Relaxed structures from a DFT study of an extra O atom in amorphous Mo2C

They can include metastable forms, forms that only their symmetry keeps from distorting, and reference structures, such as a clean host or a free molecule. Many lattices were held, and may come from another functional. Learned potentials proposed many of the starting structures, and made any amorphous part.

A cell of the glass with one added O atom (36 C, 72 Mo and 1 O atoms), relaxed in r2SCAN:
109
Lattice="10.923 0.0618 0.0791 0.0635 11.4683 -0.1022 0.0772 -0.1023 10.7533" pbc="T T T"
Mo 2.775 4.871 0.116
C 8.12 10.037 0.364
Mo 9.436 2.192 0.476
Mo 7.537 6.987 0.461
C 7.083 4.969 0.6
C 1.452 10.548 0.581
Mo 6.612 2.944 0.655
C 3.149 1.855 0.901
Mo 0.162 4.379 1.135
Mo 6.167 9.498 1.291
Mo 7.524 0.426 1.538
Mo 3.537 9.651 1.475
Mo 10.514 11.472 1.457
C 0.317 2.153 1.614
C 4.773 7.818 1.656
Mo 4.806 1.003 1.82
Mo 9.938 7.024 1.798
Mo 2.718 7.078 1.808
O 0.861 6.134 1.935
Mo 5.401 5.742 1.97
Mo 0.712 9.115 2.04
C 8.212 2.438 2.107
C 3.401 4.908 2.121
Mo 2.057 0.557 2.22
Mo 8.478 4.561 2.171
Mo 8.654 9.29 2.291
Mo 2.05 3.239 2.562
C 3.894 11.055 3.041
Mo 4.761 3.467 3.246
C 10.199 10.255 3.217
C 6.817 8.956 3.331
Mo 9.965 2.398 3.385
C 6.655 4.741 3.403
Mo 7.591 6.909 3.448
Mo 7.001 2.313 3.712
C 9.639 6.016 3.713
Mo 4.914 8.032 3.669
Mo 6.049 10.944 3.793
Mo 0.726 6.916 3.879
Mo 2.64 9.427 3.962
Mo 3.047 5.627 4.061
Mo 0.566 0.033 4.24
C 1.892 1.846 4.152
Mo 8.763 11.393 4.332
Mo 0.173 4.399 4.45
Mo 8.294 4.531 4.826
Mo 3.326 0.575 4.903
Mo 10.605 9.163 4.971
Mo 5.555 5.542 5.066
C 7.048 0.862 5.258
C 10.062 1.289 5.267
C 5.132 3.397 5.255
Mo 2.893 3.375 5.426
Mo 7.339 8.764 5.379
C 1.505 8.223 5.601
C 7.267 6.59 5.721
Mo 9.409 6.686 5.771
Mo 4.883 9.964 5.943
C 8.869 10.067 5.929
Mo 3.488 7.653 5.98
Mo 5.376 1.594 6.154
Mo 0.917 1.844 6.207
Mo 8.503 2.212 6.191
C 3.601 5.5 6.243
C 1.012 3.98 6.32
Mo 2.015 10.357 6.297
Mo 1.378 6.101 6.482
Mo 10.216 11.317 6.949
Mo 7.346 11.135 7.043
Mo 7.38 4.837 7.218
Mo 4.761 3.981 7.287
C 6.35 9.296 7.329
Mo 10.191 4.667 7.386
Mo 5.952 7.224 7.413
C 10.509 6.965 7.617
Mo 9.118 8.795 7.562
Mo 0.925 8.558 7.805
Mo 3.158 0.81 7.878
C 8.653 3.394 8.008
C 5.036 1.714 8.213
C 1.287 1.558 8.316
Mo 1.859 3.667 8.315
Mo 4.232 9.377 8.304
Mo 3.291 6.297 8.392
C 2.416 10.268 8.515
Mo 6.978 2.307 8.63
Mo 10.211 2.159 8.665
Mo 8.592 6.651 8.664
C 10.347 9.961 8.671
C 3.814 4.391 9.103
Mo 0.477 5.994 9.403
C 6.547 7.015 9.395
Mo 6.963 9.096 9.39
Mo 0.772 11.214 9.381
Mo 8.769 11.231 9.475
Mo 5.874 5.044 9.686
C 0.139 3.844 9.801
Mo 8.847 4.392 9.947
Mo 5.859 0.192 9.97
Mo 4.3 2.521 9.98
Mo 2.055 8.664 10.15
C 4.977 9.751 10.278
Mo 3.323 11.263 10.327
C 7.601 1.306 10.395
C 2.471 6.679 10.396
Mo 4.688 7.52 10.379
Mo 1.478 2.173 10.535
C 9.606 6.611 10.517
Mo 9.905 8.842 10.484

A cell of the glass with one added O atom (36 C, 72 Mo and 1 O atoms), relaxed in r2SCAN:
109
Lattice="10.9858 0.2019 0.1606 0.2023 10.9319 -0.0654 0.1575 -0.0646 11.2716" pbc="T T T"
C 1.898 0.239 0.223
C 6.75 1.628 0.275
Mo 1.287 6.651 0.333
Mo 0.914 9.506 0.342
Mo 6.143 8.906 0.376
Mo 2.956 1.888 0.637
C 9.72 3.011 0.987
Mo 5.679 3.297 1.036
Mo 0.603 3.801 1.008
Mo 5.623 6.085 0.968
Mo 9.149 9.947 1.04
Mo 8.305 4.672 1.1
Mo 8.351 7.36 1.132
C 10.493 7.974 1.156
Mo 3.523 8.056 1.4
Mo 5.421 0.513 1.594
Mo 8.395 1.474 1.579
Mo 3.265 4.754 1.832
C 10.473 0.209 2.007
C 1.346 5.567 2.103
C 4.828 9.522 2.092
C 7.579 9.147 2.198
Mo 2.925 10.478 2.156
C 2.211 2.96 2.273
C 6.679 4.601 2.325
Mo 10.323 6.33 2.558
Mo 0.986 1.325 2.759
C 4.152 6.653 2.796
Mo 0.384 8.927 2.799
Mo 6.002 7.942 2.938
Mo 9.682 3.467 3.17
Mo 3.813 2.222 3.528
C 5.513 0.933 3.627
Mo 6.688 2.758 3.591
Mo 5.105 4.997 3.616
Mo 2.119 6.91 3.613
Mo 7.498 10.787 3.579
C 8.473 1.739 3.709
Mo 1.172 4.151 3.683
Mo 7.762 5.553 3.889
Mo 8.637 8.254 3.878
C 2.529 0.624 4.204
C 10.634 7.551 4.215
Mo 9.847 0.188 4.26
Mo 4.613 10.165 4.31
C 6.949 7.395 4.763
Mo 1.814 9.777 4.766
C 4.952 3.283 4.925
C 10.619 3.742 5.138
C 1.687 5.534 5.141
Mo 4.807 7.149 5.146
C 3.235 8.394 5.053
C 8.658 9.826 5.223
Mo 0.868 1.77 5.334
Mo 10.112 5.831 5.343
Mo 8.727 2.912 5.593
Mo 5.703 1.372 5.749
Mo 3.425 4.598 5.816
C 8.288 5.027 5.945
Mo 6.638 9.291 5.893
Mo 10.37 8.652 6.029
Mo 6.417 4.204 6.122
C 10.124 1.121 6.24
Mo 3.136 0.77 6.364
Mo 1.889 7.153 6.365
C 2.354 2.741 6.63
Mo 0.89 4.199 6.608
Mo 7.612 6.888 6.753
Mo 8.377 0.235 6.903
C 5.578 7.815 7.007
Mo 3.753 9.04 7.082
Mo 0.8 10.463 7.119
Mo 3.912 2.876 7.921
Mo 4.908 6.036 7.862
Mo 5.373 0.107 7.986
Mo 10.105 2.276 8.021
O 5.559 4.088 7.995
Mo 10.517 6.792 7.956
Mo 6.924 2.301 8.069
Mo 8.78 4.631 8.056
C 3.166 7.214 8.146
Mo 8.595 8.877 8.24
C 10.769 8.962 8.302
C 10.844 4.459 8.554
Mo 1.93 5.634 8.719
Mo 6.166 8.578 8.811
C 8.518 1.188 8.87
Mo 2.557 0.506 8.973
C 0.568 1.048 8.954
Mo 1.745 8.478 9
Mo 1.295 2.999 9.454
Mo 10.23 10.803 9.518
C 3.259 2.404 9.811
Mo 6.344 4.388 9.868
Mo 7.56 6.656 9.979
C 5.727 10.332 10.037
Mo 5.212 1.62 10.207
C 8.369 4.675 10.17
Mo 4.346 6.992 10.18
Mo 7.656 10.869 10.25
Mo 10.325 5.437 10.336
Mo 10.24 8.055 10.307
Mo 8.497 2.582 10.471
C 8.214 8.75 10.498
Mo 3.616 4.371 10.641
C 1.434 4.781 10.584
Mo 3.831 9.939 10.618
C 2.666 8.189 10.856
Mo 11.058 1.337 11.419

A cell of the glass after its guest was taken out (36 C and 72 Mo atoms), relaxed in r2SCAN:
108
Lattice="10.9858 0.2019 0.1606 0.2023 10.9319 -0.0654 0.1575 -0.0646 11.2716" pbc="T T T"
C 1.939 0.183 0.049
Mo 10.954 1.375 0.163
C 6.793 1.727 0.268
Mo 1.293 6.614 0.276
Mo 0.958 9.456 0.302
Mo 6.165 8.929 0.482
Mo 2.934 1.855 0.622
Mo 0.64 3.82 0.933
C 9.769 3.002 1.003
Mo 5.589 3.28 1.141
Mo 8.266 4.639 1.13
Mo 5.659 6.07 1.051
C 10.497 7.94 1.125
Mo 9.155 9.942 1.084
Mo 8.35 7.355 1.167
Mo 3.548 8.032 1.33
Mo 5.464 0.536 1.633
Mo 8.404 1.496 1.606
Mo 3.268 4.773 1.822
C 10.521 0.226 1.97
C 1.335 5.552 2.069
C 4.781 9.538 2.14
Mo 2.907 10.513 2.094
C 2.23 2.975 2.254
C 7.561 9.124 2.251
C 6.62 4.592 2.381
Mo 10.313 6.299 2.542
C 4.125 6.657 2.737
Mo 0.373 8.897 2.744
Mo 1.006 1.374 2.78
Mo 5.928 7.957 3.041
Mo 9.689 3.472 3.176
Mo 3.81 2.259 3.543
Mo 6.65 2.779 3.619
Mo 2.06 6.931 3.551
Mo 7.498 10.788 3.615
C 5.504 0.954 3.669
C 8.449 1.774 3.72
Mo 1.162 4.135 3.683
Mo 5.048 5.06 3.712
Mo 7.706 5.559 3.927
Mo 8.606 8.204 3.894
Mo 9.862 0.211 4.184
C 2.524 0.66 4.218
C 10.631 7.553 4.204
Mo 4.579 10.203 4.31
Mo 1.774 9.83 4.729
C 6.877 7.381 4.834
C 4.893 3.307 4.993
C 3.191 8.476 5.031
C 10.592 3.778 5.149
C 1.63 5.536 5.098
C 8.662 9.806 5.197
Mo 10.069 5.853 5.34
Mo 0.875 1.818 5.381
Mo 4.728 7.244 5.415
Mo 8.708 2.951 5.602
Mo 5.715 1.376 5.814
Mo 6.63 9.312 5.946
Mo 3.392 4.617 5.999
C 8.207 5.021 5.955
Mo 10.313 8.687 6.045
C 10.128 1.112 6.181
Mo 6.298 4.183 6.254
Mo 1.84 7.168 6.253
Mo 3.176 0.84 6.353
Mo 0.837 4.247 6.636
Mo 8.353 0.255 6.816
Mo 7.602 6.894 6.787
C 2.315 2.792 6.904
C 3.524 6.354 7.086
Mo 3.685 9.3 7.121
Mo 0.799 10.483 7.104
C 5.535 7.894 7.155
Mo 10.472 6.779 7.937
Mo 10.056 2.279 7.951
Mo 4.125 2.918 7.969
Mo 5.328 0.108 8.081
Mo 6.98 2.292 8.083
Mo 8.527 4.617 8.102
Mo 5.24 5.813 8.076
Mo 8.587 8.943 8.251
C 10.742 8.952 8.286
C 10.57 4.429 8.441
Mo 2.272 5.803 8.658
C 0.561 1.146 8.89
C 8.54 1.086 8.874
Mo 1.714 8.384 8.916
Mo 6.175 8.592 8.912
Mo 2.529 0.595 9.038
Mo 1.37 3.16 9.134
Mo 10.316 10.821 9.511
C 3.263 2.44 9.802
Mo 6.299 4.285 9.959
Mo 7.585 6.64 9.986
C 8.355 4.644 10.244
C 5.762 10.365 10.152
Mo 5.211 1.644 10.253
Mo 10.332 5.381 10.27
Mo 4.511 6.92 10.308
Mo 10.227 8.054 10.307
Mo 8.647 2.556 10.44
C 1.477 4.78 10.431
Mo 7.697 10.883 10.352
C 8.201 8.715 10.53
Mo 3.822 9.846 10.483
Mo 3.664 4.361 10.579
C 2.704 8.093 10.726

A cell of the glass with one added O atom (36 C, 72 Mo and 1 O atoms), relaxed in r2SCAN:
109
Lattice="11.0357 -0.1371 0.2973 -0.1368 11.0292 0.0836 0.2984 0.0854 11.1319" pbc="T T T"
Mo 2.176 8.8 0.252
Mo 1.951 0.898 0.499
Mo 1.928 5.646 0.502
Mo 4.448 7.067 0.528
Mo 9.265 0.987 0.937
C 7.553 8.187 1.009
Mo 8.873 4.439 1.194
Mo 6.468 0.571 1.325
Mo 0.312 2.969 1.522
C 0.171 0.671 1.724
C 5.593 2.625 1.726
C 10.986 4.896 1.776
Mo 10.732 6.898 1.766
Mo 3.214 3.292 1.896
C 3.331 1.244 2.044
C 3.496 5.675 2.024
Mo 3.609 10.289 1.99
Mo 5.543 4.751 2.106
Mo 5.809 8.817 2.106
Mo 8.757 9.333 2.24
Mo 7.637 6.609 2.499
Mo 0.634 9.693 2.467
C 8.141 0.338 2.597
Mo 2.717 7.66 2.711
C 7.48 4.494 2.849
Mo 7.524 2.44 3.058
Mo 1.488 5.169 3.075
C 1.553 3.13 3.26
C 10.134 8.254 3.345
Mo 1.681 1.081 3.355
Mo 4.907 1.711 3.437
C 4.135 8.846 3.575
Mo 9.86 0.934 3.694
Mo 9.149 4.886 4.079
Mo 4.019 5.332 4.146
Mo 5.779 7.364 4.294
Mo 0.529 7.545 4.301
Mo 7.533 10.147 4.392
Mo 4.977 10.451 4.509
C 9.088 2.796 4.596
C 0.133 5.446 4.618
C 7.535 6.21 4.693
Mo 0.101 3.315 4.789
Mo 2.248 9.939 4.764
Mo 3.01 3.026 4.906
Mo 6.387 4.382 4.9
Mo 8.706 7.893 4.94
C 3.353 0.846 5.008
C 9.119 0.243 5.55
Mo 7.395 1.625 5.532
Mo 3.49 7.847 5.458
Mo 10.739 10.042 5.741
Mo 1.897 5.494 5.915
C 4.595 3.974 6.135
Mo 4.909 1.682 6.314
C 1.574 3.424 6.318
C 10.363 8.04 6.325
C 6.071 10.853 6.295
Mo 8.652 3.561 6.603
Mo 5.868 8.724 6.614
Mo 10.265 5.894 6.673
Mo 1.471 1.311 6.805
Mo 7.483 5.994 6.848
C 1.419 10.255 6.923
Mo 3.745 10.414 7.043
Mo 4.779 5.925 7.062
Mo 1.153 8.24 7.107
Mo 8.249 9.952 7.06
C 2.803 6.904 7.161
C 7.703 7.979 7.238
Mo 9.783 1.308 7.309
Mo 3.194 3.465 7.687
Mo 0.178 3.978 7.725
Mo 6.079 3.531 7.789
Mo 6.504 0.136 8.311
Mo 9.45 7.714 8.371
C 9.422 2.939 8.634
C 5.194 9.461 8.573
Mo 10.594 10.207 8.647
C 8.68 0.123 8.729
C 6.477 5.503 8.709
Mo 2.038 5.766 8.694
Mo 3.679 8.078 8.658
C 2.195 1.732 8.768
C 10.61 5.852 8.923
Mo 8.644 4.914 9.061
Mo 6.53 7.67 9.058
Mo 1.998 10.57 9.144
Mo 4.278 1.254 9.251
C 4.503 3.294 9.436
Mo 4.482 5.363 9.632
Mo 0.767 7.774 9.815
Mo 8.174 1.791 9.876
Mo 11.264 1.791 9.857
C 10.013 8.819 10.125
C 3.001 7.017 10.264
C 6.163 0.878 10.382
Mo 2.517 3.288 10.351
Mo 8.249 9.87 10.467
Mo 11.105 4.689 10.682
Mo 5.308 9.856 10.67
O 7.749 3.924 10.821
C 3.45 10.725 10.843
Mo 5.927 2.958 10.879
Mo 6.827 5.785 10.903
Mo 9.196 7.082 11.04
C 6.725 8.127 11.193
C 10.173 2.886 11.332
Mo 10.981 10.163 11.454
